Relaxed structures from a DFT study of Ag on Cu's site at the intrinsic stacking fault on (111) in Cu (Fm-3m)

They can include metastable forms and reference structures, such as a clean host or a free molecule. Learned potentials proposed many of the starting structures, and made any amorphous part.

A guest at one site (AgCu131), relaxed in r2SCAN:
132
Lattice="7.5852 -4.3793 0 0 8.7586 0 0 0 22.7193" pbc="T T T"
Cu 1.264 -0.731 2.05
Cu -0.001 1.46 2.05
Cu 2.529 1.46 2.05
Cu 5.055 -2.919 2.054
Cu 3.792 -0.729 2.051
Cu 6.32 -0.729 2.054
Cu 5.058 1.46 2.054
Cu 1.264 3.648 2.051
Cu 6.322 3.65 2.051
Cu 3.794 3.65 2.054
Cu 0 5.838 2.054
Cu 2.529 5.838 2.054
Cu 6.32 -3.648 4.109
Cu 5.052 -1.457 4.113
Cu 7.583 -1.46 4.109
Cu 1.264 0.73 4.105
Cu 3.794 0.731 4.109
Cu 6.321 0.73 4.119
Cu 2.53 2.92 4.109
Cu 5.062 2.922 4.113
Cu 1.264 5.104 4.113
Cu 3.793 5.109 4.119
Cu 0.001 7.297 4.109
Cu 2.527 7.297 4.109
Cu 6.31 -2.183 6.163
Cu 2.53 -0.001 6.161
Cu 5.052 0.004 6.179
Cu 7.584 -0.006 6.179
Cu 1.264 2.191 6.161
Cu 3.804 2.196 6.163
Cu 6.327 2.192 6.179
Cu 2.53 4.373 6.179
Cu 5.062 4.384 6.179
Cu 7.584 4.379 6.161
Cu 1.264 6.556 6.163
Cu 3.786 6.571 6.179
Cu 5.046 -2.911 8.239
Cu 7.555 -2.902 8.19
Cu 3.783 -0.724 8.247
Cu 6.308 -0.725 8.239
Cu 2.559 1.477 8.19
Cu 5.068 1.468 8.239
Cu 1.264 3.638 8.247
Cu 3.805 3.655 8.239
Cu 6.331 3.655 8.247
Cu 0.002 5.825 8.239
Cu 2.527 5.825 8.239
Cu 1.264 7.994 8.19
Cu 5.05 -1.456 10.319
Cu 7.551 -1.414 10.318
Ag 1.264 0.73 10.314
Cu 3.849 0.737 10.318
Cu 6.321 0.73 10.319
Cu 5.063 2.923 10.319
Cu 7.563 2.867 10.318
Cu 2.563 2.965 10.318
Cu 1.264 5.102 10.319
Cu 3.793 5.109 10.319
Cu 6.264 5.116 10.318
Cu 2.55 7.246 10.318
Cu 5.047 -2.914 12.404
Cu 7.557 -2.903 12.448
Cu 3.785 -0.725 12.397
Cu 6.311 -0.724 12.404
Cu 2.557 1.476 12.448
Cu 5.066 1.466 12.404
Cu 1.264 3.641 12.397
Cu 3.802 3.655 12.404
Cu 6.329 3.654 12.397
Cu 0 5.828 12.404
Cu 2.528 5.828 12.404
Cu 1.264 7.996 12.448
Cu 2.535 -1.464 14.478
Cu 5.058 -1.46 14.47
Cu 1.264 0.73 14.48
Cu 3.799 0.726 14.478
Cu 6.321 0.73 14.473
Cu 0 2.927 14.478
Cu 2.529 2.927 14.478
Cu 5.056 2.919 14.47
Cu 7.579 2.916 14.478
Cu 1.264 5.11 14.47
Cu 3.793 5.109 14.473
Cu 6.314 5.106 14.478
Cu 3.795 -2.19 16.534
Cu 6.321 -2.19 16.533
Cu 2.529 0 16.535
Cu 5.058 -0.002 16.534
Cu 1.264 2.191 16.535
Cu 3.792 2.189 16.533
Cu 6.319 2.189 16.534
Cu 0.001 4.382 16.534
Cu 2.528 4.382 16.534
Cu 5.055 4.378 16.534
Cu 7.584 4.379 16.535
Cu 1.264 6.569 16.533
Cu 5.057 -2.92 18.593
Cu 1.264 -0.73 18.593
Cu 3.793 -0.73 18.593
Cu 6.322 -0.73 18.593
Cu 0 1.46 18.593
Cu 2.528 1.46 18.593
Cu 5.056 1.459 18.593
Cu 3.792 3.649 18.593
Cu 6.32 3.649 18.593
Cu 1.264 3.65 18.593
Cu 0 5.84 18.593
Cu 2.529 5.84 18.593
Cu 6.321 -3.649 20.653
Cu 2.528 -1.46 20.653
Cu 5.057 -1.46 20.652
Cu 1.264 0.73 20.652
Cu 3.793 0.73 20.653
Cu 6.321 0.73 20.653
Cu 0 2.92 20.653
Cu 2.528 2.92 20.653
Cu 5.057 2.92 20.652
Cu 1.264 5.109 20.652
Cu 3.793 5.109 20.653
Cu 0 7.299 20.653
Cu 3.792 -2.19 22.712
Cu 6.32 -2.189 22.712
Cu 0 0 22.711
Cu 2.528 0 22.711
Cu 5.057 0 22.712
Cu 1.264 2.19 22.711
Cu 3.793 2.19 22.712
Cu 6.321 2.19 22.712
Cu 0 4.379 22.712
Cu 2.529 4.379 22.712
Cu 5.057 4.38 22.712
Cu 1.264 6.568 22.712

A guest at one site (AgCu131), relaxed in r2SCAN:
132
Lattice="7.5852 -4.3793 0 0 8.7586 0 0 0 22.7193" pbc="T T T"
Cu 7.584 -2.918 2.045
Cu 3.792 -0.731 2.045
Cu 6.316 -0.727 2.049
Cu 2.528 1.46 2.042
Cu 5.058 1.461 2.045
Cu 1.262 3.649 2.045
Cu 3.794 3.649 2.045
Cu 6.326 3.652 2.049
Cu 2.528 5.834 2.049
Cu 1.265 8.027 2.045
Cu 5.057 -2.92 2.054
Cu 0 5.839 2.054
Cu 6.326 -3.645 4.115
Cu 5.051 -1.458 4.115
Cu 7.574 -1.453 4.099
Cu 1.263 0.729 4.098
Cu 3.794 0.729 4.098
Cu 6.316 0.734 4.115
Cu 2.528 2.921 4.098
Cu 5.068 2.926 4.099
Cu 1.263 5.103 4.115
Cu 3.794 5.103 4.115
Cu 0.006 7.301 4.115
Cu 2.528 7.286 4.099
Cu 2.528 -0.035 6.127
Cu 1.233 2.207 6.127
Cu 3.823 2.207 6.127
Cu 6.31 -2.182 6.176
Cu 0.008 0.004 6.183
Cu 5.049 0.004 6.183
Cu 7.573 0.005 6.176
Cu 6.332 2.197 6.176
Cu 2.528 4.37 6.183
Cu 5.069 4.385 6.176
Cu 1.265 6.556 6.176
Cu 3.791 6.556 6.176
Ag 2.528 1.46 8.247
Cu 5.057 -2.92 8.251
Cu 7.529 -2.918 8.25
Cu 3.819 -0.779 8.25
Cu 6.32 -0.729 8.252
Cu 5.113 1.461 8.25
Cu 1.235 3.697 8.25
Cu 3.821 3.697 8.25
Cu 6.322 3.65 8.252
Cu 0 5.839 8.251
Cu 2.528 5.838 8.252
Cu 1.237 7.98 8.25
Cu 2.528 -1.454 10.324
Cu 5.066 -1.466 10.331
Cu 6.33 0.725 10.331
Cu 0.005 2.916 10.324
Cu 5.051 2.916 10.324
Cu 7.576 2.914 10.331
Cu 1.264 5.12 10.331
Cu 3.793 5.12 10.331
Cu 6.312 5.104 10.331
Cu 1.235 0.713 10.373
Cu 3.822 0.713 10.373
Cu 2.528 2.953 10.373
Cu 5.057 -2.92 12.406
Cu 7.579 -2.916 12.411
Cu 3.792 -0.737 12.411
Cu 6.319 -0.729 12.403
Cu 2.528 1.46 12.411
Cu 5.063 1.463 12.411
Cu 1.258 3.653 12.411
Cu 3.799 3.653 12.411
Cu 6.322 3.65 12.403
Cu 0 5.839 12.406
Cu 2.528 5.837 12.403
Cu 1.264 8.021 12.411
Cu 5.058 -1.46 14.47
Cu 7.584 -1.459 14.472
Cu 1.263 0.729 14.471
Cu 3.793 0.729 14.471
Cu 6.322 0.729 14.47
Cu 2.528 2.92 14.471
Cu 5.058 2.92 14.472
Cu 7.584 2.919 14.47
Cu 1.264 5.111 14.47
Cu 3.792 5.111 14.47
Cu 6.32 5.108 14.47
Cu 2.528 7.298 14.472
Cu 3.793 -2.189 16.53
Cu 6.321 -2.19 16.53
Cu -0.001 0 16.529
Cu 2.528 0 16.529
Cu 5.057 0 16.529
Cu 1.264 2.19 16.529
Cu 3.793 2.19 16.529
Cu 6.321 2.189 16.53
Cu 0 4.38 16.53
Cu 2.528 4.38 16.529
Cu 5.056 4.38 16.53
Cu 1.264 6.569 16.53
Cu 5.057 -2.92 18.589
Cu 1.264 -0.73 18.589
Cu 3.793 -0.73 18.589
Cu 6.321 -0.73 18.589
Cu 0 1.46 18.589
Cu 2.528 1.46 18.588
Cu 5.057 1.46 18.589
Cu 1.264 3.649 18.589
Cu 3.793 3.649 18.589
Cu 6.321 3.649 18.589
Cu 0 5.839 18.589
Cu 2.528 5.839 18.589
Cu 6.321 -3.649 20.648
Cu 2.528 -1.46 20.648
Cu 5.056 -1.46 20.648
Cu 1.264 0.73 20.647
Cu 3.793 0.73 20.647
Cu 6.321 0.73 20.648
Cu -0.001 2.92 20.648
Cu 2.528 2.92 20.647
Cu 5.057 2.92 20.648
Cu 1.264 5.109 20.648
Cu 3.793 5.109 20.648
Cu 0 7.299 20.648
Cu 6.32 -2.189 22.709
Cu 0.001 0.001 22.706
Cu 2.528 -0.001 22.705
Cu 5.056 0.001 22.706
Cu 7.584 0.001 22.709
Cu 1.264 2.19 22.705
Cu 3.793 2.19 22.705
Cu 6.322 2.19 22.709
Cu 2.528 4.378 22.706
Cu 5.058 4.38 22.709
Cu 1.264 6.567 22.709
Cu 3.793 6.567 22.709

A guest at one site (AgCu131), relaxed in r2SCAN:
132
Lattice="7.5852 -4.3793 0 0 8.7586 0 0 0 22.7193" pbc="T T T"
Cu 5.045 -2.913 2.035
Cu 1.265 -0.731 2.034
Cu 0 1.461 2.034
Cu 2.54 1.466 2.035
Cu 6.32 3.649 2.034
Cu 0 5.826 2.035
Cu 3.788 -0.726 2.051
Cu 6.32 -0.736 2.051
Cu 5.063 1.462 2.051
Cu 1.266 3.643 2.051
Cu 3.797 3.654 2.051
Cu 2.522 5.841 2.051
Cu 6.291 -3.632 4.064
Cu 2.521 -1.455 4.118
Cu 5.045 -1.454 4.112
Cu 1.295 0.747 4.064
Cu 3.803 0.737 4.112
Cu 6.322 0.717 4.112
Cu 0 2.911 4.118
Cu 2.54 2.925 4.112
Cu 5.064 2.924 4.118
Cu 1.263 5.097 4.112
Cu 3.782 5.116 4.112
Cu 0 7.264 4.064
Cu 3.792 -2.19 6.187
Cu 6.293 -2.142 6.187
Ag 0 0 6.186
Cu 2.584 0 6.187
Cu 5.057 0 6.187
Cu 6.293 2.141 6.187
Cu 1.292 2.238 6.187
Cu 3.793 2.19 6.187
Cu 0 4.379 6.187
Cu 2.528 4.379 6.187
Cu 5.001 4.379 6.187
Cu 1.292 6.521 6.187
Cu 5.064 -2.924 8.256
Cu 1.295 -0.747 8.308
Cu 3.803 -0.737 8.262
Cu 6.322 -0.718 8.262
Cu 0 1.495 8.308
Cu 2.521 1.456 8.256
Cu 5.046 1.454 8.262
Cu 3.782 3.643 8.262
Cu 6.291 3.632 8.308
Cu 1.263 3.662 8.262
Cu 0 5.847 8.256
Cu 2.539 5.834 8.262
Cu 6.32 -3.649 10.342
Cu 2.539 -1.466 10.341
Cu 5.062 -1.461 10.327
Cu 1.265 0.731 10.342
Cu 3.789 0.726 10.327
Cu 6.32 0.735 10.327
Cu 0 2.931 10.341
Cu 2.523 2.918 10.327
Cu 5.047 2.914 10.341
Cu 1.266 5.114 10.327
Cu 3.796 5.106 10.327
Cu 0 7.297 10.342
Cu 5.055 -2.919 12.403
Cu 1.265 -0.731 12.406
Cu 3.795 -0.73 12.403
Cu 6.32 -0.728 12.403
Cu 0 1.461 12.406
Cu 2.53 1.461 12.403
Cu 5.056 1.458 12.403
Cu 3.791 3.65 12.403
Cu 6.32 3.649 12.406
Cu 1.265 3.651 12.403
Cu 0 5.837 12.403
Cu 2.529 5.837 12.403
Cu 6.321 -3.649 14.467
Cu 2.529 -1.46 14.466
Cu 5.057 -1.46 14.466
Cu 1.265 0.73 14.467
Cu 3.792 0.729 14.466
Cu 6.32 0.73 14.466
Cu 0 2.921 14.466
Cu 2.528 2.92 14.466
Cu 5.056 2.919 14.466
Cu 1.265 5.11 14.466
Cu 3.793 5.109 14.466
Cu 0 7.298 14.467
Cu 3.793 -2.19 16.525
Cu 6.321 -2.189 16.525
Cu 0 0 16.525
Cu 2.528 0 16.525
Cu 5.057 0 16.525
Cu 1.264 2.19 16.525
Cu 3.792 2.189 16.525
Cu 6.321 2.19 16.525
Cu 0 4.38 16.525
Cu 2.528 4.379 16.525
Cu 5.057 4.379 16.525
Cu 1.264 6.569 16.525
Cu 5.056 -2.919 18.584
Cu 1.264 -0.73 18.583
Cu 3.793 -0.73 18.584
Cu 6.321 -0.73 18.584
Cu 0 1.46 18.583
Cu 2.529 1.46 18.584
Cu 5.057 1.46 18.584
Cu 1.264 3.649 18.584
Cu 3.793 3.65 18.584
Cu 6.321 3.649 18.583
Cu 0 5.839 18.584
Cu 2.528 5.839 18.584
Cu 6.321 -3.649 20.641
Cu 2.527 -1.459 20.642
Cu 5.056 -1.459 20.645
Cu 1.265 0.73 20.641
Cu 3.794 0.731 20.645
Cu 6.321 0.728 20.645
Cu 0 2.918 20.642
Cu 2.53 2.92 20.645
Cu 5.058 2.92 20.642
Cu 1.264 5.108 20.645
Cu 3.791 5.11 20.645
Cu 0 7.298 20.641
Cu 3.788 -2.187 22.704
Cu 6.319 -2.19 22.701
Cu 0 0 22.697
Cu 2.529 0.002 22.701
Cu 5.057 0 22.709
Cu 1.266 2.19 22.701
Cu 3.797 2.192 22.704
Cu 6.322 2.188 22.701
Cu 0 4.374 22.704
Cu 2.528 4.379 22.709
Cu 5.056 4.381 22.701
Cu 1.263 6.567 22.701

A guest at one site (AgCu131), relaxed in r2SCAN:
132
Lattice="7.5852 -4.3793 0 0 8.7586 0 0 0 22.7193" pbc="T T T"
Cu 5.057 -2.92 2.059
Cu 7.529 -2.92 2.059
Cu 3.82 -0.778 2.059
Cu 6.321 -0.73 2.059
Ag 2.528 1.46 2.059
Cu 5.112 1.46 2.059
Cu 6.321 3.649 2.059
Cu 1.236 3.698 2.059
Cu 3.82 3.698 2.059
Cu 0 5.839 2.059
Cu 2.528 5.839 2.059
Cu 1.236 7.98 2.059
Cu 2.528 -1.451 4.128
Cu 5.068 -1.465 4.135
Cu 6.331 0.723 4.135
Cu 0.007 2.915 4.128
Cu 5.049 2.915 4.128
Cu 7.574 2.914 4.135
Cu 1.265 5.122 4.135
Cu 3.792 5.122 4.135
Cu 6.311 5.102 4.135
Cu 1.234 0.712 4.182
Cu 3.823 0.712 4.182
Cu 2.528 2.954 4.182
Cu 3.794 -2.184 6.196
Cu 6.325 -2.194 6.196
Cu 2.528 -0.001 6.212
Cu 5.068 -0.006 6.211
Cu 1.263 2.19 6.212
Cu 3.794 2.19 6.212
Cu 6.316 2.185 6.196
Cu 0.006 4.378 6.196
Cu 2.528 4.392 6.211
Cu 5.051 4.378 6.196
Cu 7.574 4.373 6.211
Cu 1.263 6.575 6.196
Cu 5.057 -2.92 8.256
Cu 7.584 -2.921 8.264
Cu 3.794 -0.73 8.264
Cu 6.326 -0.733 8.261
Cu 2.528 1.46 8.268
Cu 5.058 1.458 8.264
Cu 6.316 3.647 8.261
Cu 1.265 3.651 8.264
Cu 3.792 3.651 8.264
Cu 0 5.839 8.256
Cu 2.528 5.844 8.261
Cu 1.262 8.029 8.264
Cu 2.528 -1.459 10.326
Cu 5.058 -1.461 10.324
Cu 1.264 0.73 10.327
Cu 3.793 0.73 10.327
Cu 6.322 0.729 10.324
Cu 0.001 2.919 10.326
Cu 2.528 2.92 10.327
Cu 5.056 2.919 10.326
Cu 7.584 2.919 10.324
Cu 1.264 5.111 10.324
Cu 3.793 5.111 10.324
Cu 6.32 5.109 10.324
Cu 5.057 -2.92 12.394
Cu 1.264 -0.73 12.394
Cu 3.793 -0.73 12.394
Cu 6.321 -0.73 12.394
Cu -0.001 1.46 12.394
Cu 2.528 1.46 12.395
Cu 5.057 1.46 12.394
Cu 1.264 3.65 12.394
Cu 3.793 3.65 12.394
Cu 6.321 3.65 12.394
Cu 0 5.839 12.394
Cu 2.528 5.839 12.394
Cu 6.321 -3.649 14.457
Cu 2.528 -1.46 14.457
Cu 5.057 -1.46 14.457
Cu 1.264 0.73 14.456
Cu 3.793 0.73 14.456
Cu 6.321 0.73 14.457
Cu 0 2.92 14.457
Cu 2.528 2.92 14.456
Cu 5.057 2.92 14.457
Cu 1.264 5.109 14.457
Cu 3.793 5.109 14.457
Cu 0 7.299 14.457
Cu 6.32 -2.189 16.517
Cu 0.001 0.001 16.515
Cu 2.528 0 16.513
Cu 5.056 0.001 16.515
Cu 7.584 0.001 16.517
Cu 1.264 2.19 16.513
Cu 3.793 2.19 16.513
Cu 6.322 2.19 16.517
Cu 2.528 4.378 16.515
Cu 5.058 4.38 16.517
Cu 1.264 6.568 16.517
Cu 3.793 6.568 16.517
Cu 5.057 -2.92 18.581
Cu 7.584 -2.918 18.573
Cu 3.792 -0.731 18.573
Cu 6.316 -0.727 18.576
Cu 2.528 1.46 18.569
Cu 5.058 1.461 18.573
Cu 1.262 3.649 18.573
Cu 3.794 3.649 18.573
Cu 6.326 3.652 18.576
Cu 0 5.839 18.581
Cu 2.528 5.834 18.576
Cu 1.265 8.027 18.573
Cu 6.325 -3.645 20.642
Cu 5.051 -1.458 20.642
Cu 7.574 -1.453 20.626
Cu 1.263 0.729 20.625
Cu 3.794 0.729 20.625
Cu 6.316 0.734 20.642
Cu 2.528 2.921 20.625
Cu 5.068 2.926 20.626
Cu 1.263 5.103 20.642
Cu 3.794 5.103 20.642
Cu 0.006 7.301 20.642
Cu 2.528 7.286 20.626
Cu 6.311 -2.182 22.703
Cu 0.008 0.004 22.709
Cu 2.528 -0.035 22.655
Cu 5.049 0.004 22.709
Cu 7.574 0.005 22.703
Cu 1.234 2.207 22.655
Cu 3.823 2.207 22.655
Cu 6.331 2.197 22.703
Cu 2.528 4.371 22.709
Cu 5.068 4.385 22.703
Cu 1.265 6.556 22.703
Cu 3.792 6.556 22.703

A guest at one site (AgCu131), relaxed in r2SCAN:
132
Lattice="7.5852 -4.3793 0 0 8.7586 0 0 0 22.7193" pbc="T T T"
Cu 5.064 -2.924 2.064
Cu 1.294 -0.747 2.118
Cu 3.803 -0.737 2.071
Cu 6.322 -0.717 2.071
Cu 0 1.495 2.118
Cu 2.521 1.455 2.064
Cu 5.045 1.454 2.071
Cu 3.782 3.642 2.071
Cu 6.291 3.632 2.118
Cu 1.263 3.662 2.071
Cu 0 5.848 2.064
Cu 2.54 5.834 2.071
Cu 6.32 -3.649 4.148
Cu 2.54 -1.466 4.147
Cu 5.063 -1.462 4.132
Cu 1.265 0.731 4.148
Cu 3.788 0.726 4.132
Cu 6.32 0.736 4.132
Cu 0 2.933 4.147
Cu 2.523 2.918 4.132
Cu 5.046 2.913 4.147
Cu 1.266 5.115 4.132
Cu 3.797 5.105 4.132
Cu 0 7.297 4.148
Cu 3.797 -2.192 6.198
Cu 6.322 -2.188 6.201
Cu 0 0 6.204
Cu 2.529 -0.002 6.201
Cu 5.057 0 6.192
Cu 1.263 2.191 6.201
Cu 3.788 2.187 6.198
Cu 6.319 2.19 6.201
Cu 0 4.385 6.198
Cu 2.528 4.379 6.192
Cu 5.056 4.378 6.201
Cu 1.266 6.569 6.201
Cu 5.058 -2.92 8.258
Cu 1.265 -0.73 8.26
Cu 3.794 -0.731 8.256
Cu 6.321 -0.728 8.256
Cu 0 1.46 8.26
Cu 2.527 1.459 8.258
Cu 5.056 1.459 8.256
Cu 3.791 3.649 8.256
Cu 6.321 3.649 8.26
Cu 1.264 3.651 8.256
Cu 0 5.84 8.258
Cu 2.53 5.838 8.256
Cu 6.321 -3.649 10.321
Cu 2.529 -1.46 10.32
Cu 5.057 -1.46 10.32
Cu 1.264 0.73 10.321
Cu 3.793 0.73 10.32
Cu 6.321 0.73 10.32
Cu 0 2.92 10.32
Cu 2.528 2.92 10.32
Cu 5.056 2.919 10.32
Cu 1.264 5.109 10.32
Cu 3.793 5.109 10.32
Cu 0 7.299 10.321
Cu 5.056 -2.919 12.39
Cu 1.264 -0.73 12.388
Cu 3.793 -0.73 12.389
Cu 6.321 -0.73 12.389
Cu 0 1.46 12.388
Cu 2.529 1.46 12.39
Cu 5.057 1.46 12.389
Cu 1.264 3.649 12.389
Cu 3.793 3.65 12.389
Cu 6.321 3.649 12.388
Cu 0 5.838 12.39
Cu 2.528 5.839 12.389
Cu 6.321 -3.649 14.45
Cu 1.265 0.73 14.45
Cu 0 7.298 14.45
Cu 2.527 -1.459 14.451
Cu 5.056 -1.459 14.454
Cu 3.794 0.731 14.454
Cu 6.321 0.728 14.454
Cu 0 2.918 14.451
Cu 2.53 2.92 14.454
Cu 5.058 2.92 14.451
Cu 1.264 5.108 14.454
Cu 3.791 5.11 14.454
Cu 3.788 -2.187 16.512
Cu 6.319 -2.19 16.509
Cu 0 0 16.505
Cu 2.529 0.002 16.509
Cu 5.057 0 16.517
Cu 1.266 2.19 16.509
Cu 3.797 2.192 16.512
Cu 6.322 2.188 16.509
Cu 0 4.374 16.512
Cu 2.528 4.379 16.517
Cu 5.056 4.381 16.509
Cu 1.263 6.568 16.509
Cu 5.046 -2.913 18.562
Cu 1.265 -0.731 18.561
Cu 3.788 -0.726 18.578
Cu 6.32 -0.736 18.578
Cu 0 1.461 18.561
Cu 2.54 1.466 18.562
Cu 5.063 1.462 18.578
Cu 1.266 3.643 18.578
Cu 6.32 3.649 18.561
Cu 3.797 3.654 18.578
Cu 0 5.826 18.562
Cu 2.523 5.841 18.578
Cu 6.291 -3.632 20.591
Cu 2.521 -1.455 20.645
Cu 5.045 -1.454 20.639
Cu 1.294 0.747 20.591
Cu 3.803 0.737 20.639
Cu 6.322 0.717 20.639
Cu 0 2.911 20.645
Cu 2.54 2.925 20.639
Cu 5.064 2.924 20.645
Cu 1.263 5.097 20.639
Cu 3.782 5.116 20.639
Cu 0 7.264 20.591
Cu 3.793 -2.19 22.714
Cu 6.293 -2.141 22.714
Ag 0 0 22.714
Cu 2.584 0 22.714
Cu 5.057 0 22.714
Cu 6.293 2.141 22.714
Cu 1.292 2.238 22.714
Cu 3.793 2.19 22.714
Cu 0 4.379 22.714
Cu 2.528 4.379 22.714
Cu 5.001 4.379 22.714
Cu 1.292 6.521 22.714
